Relaxed surfaces of Sr4Zr3O10 (Pbca)

Miller indices refer to the conventional cell with roughly a = 5.8 Å, b = 5.8 Å, c = 29.1 Å. A slab's termination, or an adsorbate's site, needn't be the most stable one. Unless it was free, the lattice is the bulk crystal's, which may come from another functional.

A (001) slab (40 O, 16 Sr and 12 Zr atoms), relaxed in r2SCAN:
68
Lattice="5.8162 0 0 0 5.8315 0 0 0 42.3138" pbc="T T F"
O 2.523 0.175 7.733
O 0.385 3.09 7.733
Sr 2.784 2.678 7.889
Sr 0.124 5.593 7.889
O 4.647 1.171 9.48
O 4.077 4.087 9.48
Zr 5.801 2.89 9.73
Zr 2.923 5.806 9.73
O 1.728 1.738 10.023
O 1.18 4.653 10.023
Sr 0.021 0.174 11.843
O 5.409 2.811 11.821
Sr 2.888 3.089 11.843
O 3.315 5.727 11.821
O 1.667 1.673 13.569
O 1.241 4.588 13.569
Zr 2.907 0.002 13.874
Zr 0.001 2.918 13.874
O 4.574 1.246 14.18
O 4.151 4.162 14.18
O 2.492 0.105 15.926
Sr 2.935 2.749 15.916
O 0.417 3.021 15.926
Sr 5.79 5.665 15.916
O 4.568 1.253 17.693
O 4.156 4.169 17.693
Zr 2.9 0.011 18
Zr 0.008 2.926 18
O 1.667 1.674 18.261
O 1.241 4.59 18.261
Sr 5.759 0.173 19.876
Sr 2.966 3.088 19.876
O 5.45 2.803 20.049
O 3.274 5.719 20.049
O 2.542 2.803 22.264
O 0.366 5.719 22.264
Sr 2.85 0.173 22.438
Sr 0.058 3.088 22.438
O 4.575 1.674 24.053
O 4.149 4.59 24.053
Zr 5.808 0.011 24.313
Zr 2.916 2.926 24.313
O 1.66 1.253 24.621
O 1.248 4.169 24.621
O 5.4 0.105 26.388
Sr 0.027 2.749 26.398
O 3.325 3.021 26.388
Sr 2.881 5.665 26.398
O 1.666 1.246 28.134
O 1.242 4.162 28.134
Zr 5.815 0.002 28.44
Zr 2.909 2.918 28.44
O 4.575 1.673 28.745
O 4.149 4.588 28.745
Sr 2.929 0.174 30.471
O 2.501 2.811 30.493
Sr 5.796 3.089 30.471
O 0.407 5.727 30.493
O 4.636 1.738 32.291
O 4.088 4.653 32.291
Zr 2.893 2.89 32.584
Zr 0.015 5.806 32.584
O 1.739 1.171 32.834
O 1.169 4.087 32.834
Sr 5.692 2.678 34.425
Sr 3.032 5.593 34.425
O 5.431 0.175 34.581
O 3.293 3.09 34.581
